Relaxed surfaces of ZnMg3O4 (Pm-3m)

Miller indices refer to the conventional cell with roughly a = 4.2 Å. A slab's termination, or an adsorbate's site, needn't be the most stable one. Unless it was free, the lattice is the bulk crystal's, which may come from another functional.

A (110) slab (9 Mg, 12 O and 3 Zn atoms), relaxed in r2SCAN:
24
Lattice="4.2227 0 0 0 5.9718 0 0 0 23.2777" pbc="T T F"
O 0 4.488 7.228
Mg 2.111 4.47 7.353
O 2.111 3.022 8.691
Zn 0 3.072 8.662
Mg 0 5.888 8.715
O 2.111 5.913 8.706
O 0 1.509 10.044
Mg 2.111 1.495 10.04
O 0 4.48 10.209
Mg 2.111 4.474 10.2
Zn 0 0.025 11.639
O 2.111 0.036 11.639
Mg 0 2.964 11.639
O 2.111 2.96 11.639
O 0 4.48 13.069
Mg 2.111 4.474 13.077
O 0 1.509 13.234
Mg 2.111 1.495 13.238
O 2.111 3.022 14.587
Zn 0 3.072 14.616
Mg 0 5.888 14.563
O 2.111 5.913 14.571
Mg 2.111 4.47 15.925
O 0 4.488 16.05

A (110) slab with H added as an adsorbate (1 H, 18 Mg, 24 O and 6 Zn atoms, net moment 0.6 μB), relaxed in r2SCAN with the first 28 atoms held:
49
Lattice="4.2227 5.9718 0 -4.2227 5.9718 0 0 0 23.2777" pbc="T T F"
O 0 4.488 5.978
O 0 10.46 5.978
Mg -2.111 4.47 6.103
Mg 2.111 4.47 6.103
O -2.111 3.022 7.441
O 2.111 3.022 7.441
Zn 0 3.072 7.412
Zn 0 9.043 7.412
O -2.111 5.913 7.456
Mg 0 5.888 7.465
O 2.111 5.913 7.456
Mg 0 11.859 7.465
O 0 1.509 8.794
Mg -2.111 7.467 8.79
O 0 7.481 8.794
Mg 2.111 7.467 8.79
Mg -2.111 4.474 8.95
O 0 4.48 8.959
Mg 2.111 4.474 8.95
O 0 10.452 8.959
Zn 0 0.025 10.389
Mg 0 2.964 10.389
O -2.111 6.008 10.389
Zn 0 5.996 10.389
O 2.111 6.008 10.389
O -2.111 8.932 10.389
Mg 0 8.935 10.389
O 2.111 8.932 10.389
Mg -2.103 4.482 11.836
Mg 2.102 4.483 11.836
O -0.001 10.424 11.846
O 0 1.469 11.907
O 0.001 4.494 11.87
Mg -2.117 7.47 11.971
O 0 7.514 11.996
Mg 2.117 7.471 11.974
Zn 0.002 2.968 13.317
O -2.11 5.92 13.313
O 2.108 5.92 13.315
Mg -0.001 5.965 13.319
Mg 0 11.879 13.298
O -1.984 3.051 13.379
O 1.988 3.052 13.38
Zn -0.005 9.012 13.4
Mg -2.204 4.507 14.703
Mg 2.205 4.51 14.707
O 0.002 10.465 14.774
O -0.007 4.846 15.076
H 0.001 5.341 15.914

A (110) slab with H added as an adsorbate (1 H, 18 Mg, 24 O and 6 Zn atoms, net moment 0.1 μB), relaxed in r2SCAN with the first 28 atoms held:
49
Lattice="4.2227 5.9718 0 -4.2227 5.9718 0 0 0 23.2777" pbc="T T F"
O 0 4.488 5.978
O 0 10.46 5.978
Mg -2.111 4.47 6.103
Mg 2.111 4.47 6.103
O -2.111 3.022 7.441
O 2.111 3.022 7.441
Zn 0 3.072 7.412
Zn 0 9.043 7.412
O -2.111 5.913 7.456
Mg 0 5.888 7.465
O 2.111 5.913 7.456
Mg 0 11.859 7.465
O 0 1.509 8.794
Mg -2.111 7.467 8.79
O 0 7.481 8.794
Mg 2.111 7.467 8.79
Mg -2.111 4.474 8.95
O 0 4.48 8.959
Mg 2.111 4.474 8.95
O 0 10.452 8.959
Zn 0 0.025 10.389
Mg 0 2.964 10.389
O -2.111 6.008 10.389
Zn 0 5.996 10.389
O 2.111 6.008 10.389
O -2.111 8.932 10.389
Mg 0 8.935 10.389
O 2.111 8.932 10.389
Mg -2.11 4.478 11.835
O 0.025 4.457 11.849
Mg 2.111 4.521 11.787
O 0.008 1.509 11.949
Mg -2.113 7.424 11.877
O -0.024 10.427 11.85
O -0.011 7.485 11.955
Mg 2.113 7.474 11.971
Mg 0.012 5.921 13.326
O 2.113 5.877 13.291
O -2.11 5.963 13.312
Mg -0.01 11.893 13.326
O -2.106 3.06 13.352
Zn -0.103 3.072 13.458
Zn 0.113 9.044 13.457
O -2.125 8.855 13.563
H -2.111 8.04 14.103
Mg -2.107 4.557 14.743
O 0.011 4.557 14.818
Mg 2.112 4.595 14.798
O -0.006 10.525 14.817

A (110) slab with H added as an adsorbate (1 H, 18 Mg, 24 O and 6 Zn atoms, net moment 1 μB), relaxed in r2SCAN with the first 28 atoms held:
49
Lattice="4.2227 5.9718 0 -4.2227 5.9718 0 0 0 23.2777" pbc="T T F"
O 0 4.488 5.978
O 0 10.46 5.978
Mg -2.111 4.47 6.103
Mg 2.111 4.47 6.103
O -2.111 3.022 7.441
O 2.111 3.022 7.441
Zn 0 3.072 7.412
Zn 0 9.043 7.412
O -2.111 5.913 7.456
Mg 0 5.888 7.465
O 2.111 5.913 7.456
Mg 0 11.859 7.465
O 0 1.509 8.794
Mg -2.111 7.467 8.79
O 0 7.481 8.794
Mg 2.111 7.467 8.79
Mg -2.111 4.474 8.95
O 0 4.48 8.959
Mg 2.111 4.474 8.95
O 0 10.452 8.959
Zn 0 0.025 10.389
Mg 0 2.964 10.389
O -2.111 6.008 10.389
Zn 0 5.996 10.389
O 2.111 6.008 10.389
O -2.111 8.932 10.389
Mg 0 8.935 10.389
O 2.111 8.932 10.389
Mg -2.122 4.481 11.834
Mg 2.121 4.481 11.834
O 0 10.474 11.818
O 0 1.508 11.918
O 0 4.423 11.872
O 0 7.465 11.944
Mg -2.104 7.475 11.978
Mg 2.105 7.475 11.978
O -2.098 5.927 13.309
Mg 0 5.893 13.303
O 2.098 5.927 13.309
O -2.052 9.014 13.327
O 2.052 9.014 13.327
Mg 0 -0.001 13.361
Zn 0.001 3.007 13.443
Zn 0 9.075 13.361
H 0.001 1.815 14.578
Mg -2.126 4.496 14.675
Mg 2.125 4.495 14.675
O 0 4.523 14.799
O 0 10.494 14.807

A (110) slab (18 Mg, 24 O and 6 Zn atoms), relaxed in r2SCAN with the first 28 atoms held:
48
Lattice="4.2227 5.9718 0 -4.2227 5.9718 0 0 0 23.2777" pbc="T T F"
O 0 4.488 5.978
O 0 10.46 5.978
Mg -2.111 4.47 6.103
Mg 2.111 4.47 6.103
O -2.111 3.022 7.441
O 2.111 3.022 7.441
Zn 0 3.072 7.412
Zn 0 9.043 7.412
O -2.111 5.913 7.456
Mg 0 5.888 7.465
O 2.111 5.913 7.456
Mg 0 11.859 7.465
O 0 1.509 8.794
Mg -2.111 7.467 8.79
O 0 7.481 8.794
Mg 2.111 7.467 8.79
Mg -2.111 4.474 8.95
O 0 4.48 8.959
Mg 2.111 4.474 8.95
O 0 10.452 8.959
Zn 0 0.025 10.389
Mg 0 2.964 10.389
O -2.111 6.008 10.389
Zn 0 5.996 10.389
O 2.111 6.008 10.389
O -2.111 8.932 10.389
Mg 0 8.935 10.389
O 2.111 8.932 10.389
Mg -2.112 4.474 11.827
O 0 4.479 11.82
Mg 2.112 4.474 11.827
O 0 10.452 11.818
O 0 1.508 11.985
Mg -2.112 7.467 11.989
O 0 7.478 11.979
Mg 2.111 7.467 11.989
O -2.113 3.021 13.337
O 2.113 3.021 13.337
O -2.111 5.914 13.323
Mg 0 5.888 13.314
O 2.111 5.914 13.323
Mg 0 11.859 13.313
Zn 0 3.073 13.364
Zn 0 9.041 13.369
Mg -2.11 4.469 14.675
Mg 2.11 4.469 14.675
O 0 4.488 14.8
O 0 10.457 14.799
